Relaxed structures: Fm-3m Al(111) on Pm-3m LiTl(110)

12 cells of Al(111) on 5 of LiTl(110), with [01-1] along [1-1-2]; the film is strained by +1.6% and −0.4% in the plane and −0.3% along its normal. The learned potential PET-MAD placed the film on the substrate, for up to three pairs of terminations. DFT then relaxed up to 6 Å on each side of the interface, with the rest of the substrate held and the rest of the film rigid, and the same atoms of each slab alone.

The interface (Al72Li25Tl25), relaxed in r2SCAN+rVV10:
122
Lattice="-6.8595 4.8504 0 -3.4298 -9.7008 0 0 0 38.4" pbc="T T F"
Li -6.871 -4.849 7.343
Li -3.442 -4.849 7.343
Li -6.871 0.001 7.343
Li -3.442 0.001 7.343
Li -0.012 0.001 7.343
Tl -5.156 -7.274 7.453
Tl -8.586 -2.424 7.453
Tl -5.156 -2.424 7.453
Tl -1.726 -2.424 7.453
Tl -5.156 2.427 7.453
Tl -8.583 -4.846 9.72
Tl -5.153 -4.846 9.72
Tl -1.723 -4.846 9.72
Tl -5.153 0.004 9.72
Tl -1.723 0.004 9.72
Li -3.436 -7.272 9.908
Li -6.866 -2.422 9.908
Li -3.436 -2.422 9.908
Li -6.866 2.429 9.908
Li -3.436 2.429 9.908
Tl -5.145 -7.276 12.208
Li -6.859 -4.85 12.208
Li -3.43 -4.85 12.208
Tl -8.574 -2.425 12.208
Tl -5.145 -2.425 12.208
Tl -1.715 -2.425 12.208
Li -6.859 0 12.208
Li -3.43 0 12.208
Li 0 0 12.208
Tl -5.145 2.425 12.208
Li -6.843 -7.282 14.624
Li -3.462 -7.264 14.573
Tl -8.6 -4.861 14.625
Tl -5.141 -4.856 14.634
Li -6.828 -2.451 14.57
Li -3.452 -2.429 14.639
Tl -8.548 -0.004 14.626
Tl -5.163 -0.011 14.595
Tl -1.704 0 14.59
Li -6.857 2.422 14.598
Tl -8.573 -2.443 16.852
Li -3.446 -0.045 16.942
Tl -5.1 -7.261 17.042
Tl -5.243 -2.463 17.048
Tl -1.74 -2.493 17.002
Tl -5.094 2.484 16.992
Li -6.883 -4.917 17.061
Li -3.399 -4.786 17.058
Li -6.772 0.045 17.089
Li -0.101 -0.048 17.075
Al -8.854 -5.202 19.499
Al -3.696 -2.798 19.544
Al -8.325 0.432 19.511
Al -4.284 -8.46 19.594
Al -6.619 -6.83 19.552
Al -4.039 -5.645 19.632
Al -6.273 -3.981 19.611
Al -8.591 -2.371 19.642
Al -1.139 -1.515 19.599
Al -6.014 -1.157 19.59
Al -5.753 1.611 19.606
Al -3.444 0.035 19.723
Al -4.983 -6.954 21.909
Al -2.391 -5.731 21.909
Al -7.265 -5.346 21.9
Al -4.682 -4.122 21.894
Al -9.528 -3.729 21.902
Al -2.106 -2.918 21.885
Al -6.967 -2.505 21.908
Al -4.405 -1.311 21.917
Al -1.809 -0.081 21.919
Al -6.689 0.314 21.913
Al -4.117 1.544 21.918
Al -6.39 3.157 21.892
Al -3.351 -7.094 24.176
Al -5.638 -5.477 24.176
Al -3.065 -4.264 24.176
Al -7.924 -3.86 24.176
Al -5.352 -2.648 24.176
Al -2.78 -1.435 24.176
Al -7.638 -1.031 24.176
Al -0.207 -0.222 24.176
Al -5.066 0.182 24.176
Al -2.494 1.394 24.176
Al -7.353 1.799 24.176
Al -4.78 3.011 24.176
Al -4.304 -8.441 26.467
Al -6.59 -6.824 26.467
Al -4.018 -5.612 26.467
Al -8.877 -5.208 26.467
Al -6.304 -3.995 26.467
Al -3.732 -2.782 26.467
Al -8.591 -2.378 26.467
Al -1.16 -1.57 26.467
Al -6.019 -1.166 26.467
Al -3.446 0.047 26.467
Al -8.305 0.451 26.467
Al -5.733 1.664 26.467
Al -4.959 -6.953 28.753
Al -2.387 -5.74 28.753
Al -7.245 -5.336 28.753
Al -4.673 -4.124 28.753
Al -9.532 -3.719 28.753
Al -2.101 -2.911 28.753
Al -6.96 -2.507 28.753
Al -4.387 -1.294 28.753
Al -1.815 -0.081 28.753
Al -6.674 0.323 28.753
Al -4.101 1.535 28.753
Al -6.388 3.152 28.753
Al -3.335 -7.088 31.064
Al -5.622 -5.471 31.064
Al -3.049 -4.259 31.064
Al -7.908 -3.855 31.064
Al -5.336 -2.642 31.064
Al -2.764 -1.43 31.064
Al -7.622 -1.025 31.064
Al -0.191 -0.217 31.064
Al -5.05 0.187 31.064
Al -2.478 1.4 31.064
Al -7.337 1.804 31.064
Al -4.764 3.017 31.064

The strained slab of Fm-3m Al(111) alone (Al72), relaxed in r2SCAN+rVV10:
72
Lattice="-6.8595 4.8504 0 -3.4298 -9.7008 0 0 0 25.6" pbc="T T F"
Al -4.28 -8.417 7.014
Al -6.567 -6.8 7.014
Al -3.994 -5.588 7.014
Al -8.853 -5.184 7.014
Al -6.281 -3.971 7.014
Al -3.708 -2.758 7.014
Al -8.567 -2.354 7.014
Al -1.136 -1.546 7.014
Al -5.995 -1.142 7.014
Al -3.423 0.071 7.014
Al -8.281 0.475 7.014
Al -5.709 1.688 7.014
Al -4.948 -6.932 9.381
Al -2.376 -5.719 9.381
Al -7.235 -5.315 9.381
Al -4.662 -4.102 9.381
Al -9.521 -3.698 9.381
Al -2.09 -2.89 9.381
Al -6.949 -2.485 9.381
Al -4.377 -1.273 9.381
Al -1.804 -0.06 9.381
Al -6.663 0.344 9.381
Al -4.091 1.557 9.381
Al -6.377 3.174 9.381
Al -3.337 -7.08 11.655
Al -5.624 -5.463 11.655
Al -3.051 -4.25 11.655
Al -7.91 -3.846 11.655
Al -5.338 -2.633 11.655
Al -2.765 -1.421 11.655
Al -7.624 -1.017 11.655
Al -0.193 -0.208 11.655
Al -5.052 0.196 11.655
Al -2.48 1.409 11.655
Al -7.339 1.813 11.655
Al -4.766 3.025 11.655
Al -4.29 -8.427 13.945
Al -6.576 -6.81 13.945
Al -4.004 -5.598 13.945
Al -8.863 -5.193 13.945
Al -6.291 -3.981 13.945
Al -3.718 -2.768 13.945
Al -8.577 -2.364 13.945
Al -1.146 -1.556 13.945
Al -6.005 -1.151 13.945
Al -3.432 0.061 13.945
Al -8.291 0.465 13.945
Al -5.719 1.678 13.945
Al -4.945 -6.939 16.232
Al -2.373 -5.726 16.232
Al -7.231 -5.322 16.232
Al -4.659 -4.109 16.232
Al -9.518 -3.705 16.232
Al -2.087 -2.897 16.232
Al -6.946 -2.493 16.232
Al -4.373 -1.28 16.232
Al -1.801 -0.067 16.232
Al -6.66 0.337 16.232
Al -4.088 1.55 16.232
Al -6.374 3.166 16.232
Al -3.321 -7.074 18.543
Al -5.608 -5.457 18.543
Al -3.035 -4.245 18.543
Al -7.894 -3.841 18.543
Al -5.322 -2.628 18.543
Al -2.749 -1.415 18.543
Al -7.608 -1.011 18.543
Al -0.177 -0.203 18.543
Al -5.036 0.201 18.543
Al -2.464 1.414 18.543
Al -7.322 1.818 18.543
Al -4.75 3.031 18.543
